Relaxed point defects in PtB (R-3m)

Each is one defect in a periodic cell, named by the atoms that it adds and removes. Nearby atoms may have rearranged, and its site needn't be the most stable one. Unless it was free, the lattice is the bulk crystal's, which may come from another functional.

Tc in place of one Pt atom (B36Pt35Tc, net moment 1.3 μB), relaxed in r2SCAN:
72
Lattice="7.6975 0.8888 5.6706 3.079 7.1106 -5.6706 0 8.8883 5.6706" pbc="T T T"
Pt 4.605 7.994 -4.041
Pt 1.59 4.507 -1.661
Tc 3.074 7.108 -1.738
Pt 6.082 7.117 -1.652
Pt 4.594 9.696 -1.65
Pt 3.079 12.415 -1.646
B 3.079 3.566 -0.482
B 7.662 6.211 -0.507
B 6.155 8.881 -0.475
B 4.605 11.509 -0.482
B 3.065 14.215 -0.523
B 1.593 6.258 -0.426
B 4.558 6.257 -0.421
B 3.079 8.817 -0.421
B 3.079 7.11 0.395
B 1.537 4.463 0.494
B 4.619 4.469 0.497
B 6.152 7.096 0.501
B 9.233 7.108 0.464
B 4.613 9.765 0.509
B 7.7 9.782 0.48
B 3.079 12.422 0.482
B 6.161 12.439 0.505
B 4.617 15.111 0.464
Pt 3.077 3.56 1.648
Pt 7.711 6.227 1.64
Pt 9.255 8.883 1.621
Pt 7.712 11.553 1.65
Pt 3.077 14.224 1.617
Pt 6.146 14.23 1.637
Pt 6.146 3.563 1.655
Pt 1.551 6.228 1.689
Pt 4.61 6.237 1.696
Pt 3.08 8.874 1.692
Pt 6.175 8.884 1.654
Pt 4.619 11.551 1.656
Pt 4.596 2.669 4.019
Pt 7.708 2.705 4.008
Pt 3.053 5.308 4.04
Pt 6.16 5.343 4.032
Pt 1.541 7.999 4.014
Pt 4.654 7.991 4.038
Pt 7.769 8.023 4.014
Pt 9.262 10.586 4.018
Pt 3.091 10.684 4.026
Pt 6.157 10.699 4.037
Pt 7.715 13.301 4.027
Pt 4.572 13.395 4.013
B 6.159 1.789 5.149
B 4.617 4.447 5.181
B 7.721 4.479 5.171
B 3.084 7.105 5.165
B 6.2 7.12 5.19
B 1.54 9.783 5.161
B 4.624 9.78 5.181
B 7.689 9.786 5.19
B 9.247 12.401 5.178
B 6.134 12.478 5.183
B 7.702 2.675 6.132
B 6.174 5.336 6.165
B 4.626 7.997 6.169
B 7.707 7.989 6.169
B 3.08 10.673 6.154
B 6.149 10.675 6.175
B 9.249 10.657 6.175
B 7.688 13.331 6.161
Pt 7.709 4.431 7.315
Pt 6.161 7.108 7.331
Pt 4.606 9.78 7.321
Pt 7.692 9.774 7.32
Pt 9.227 12.444 7.316
Pt 6.119 8.885 9.682
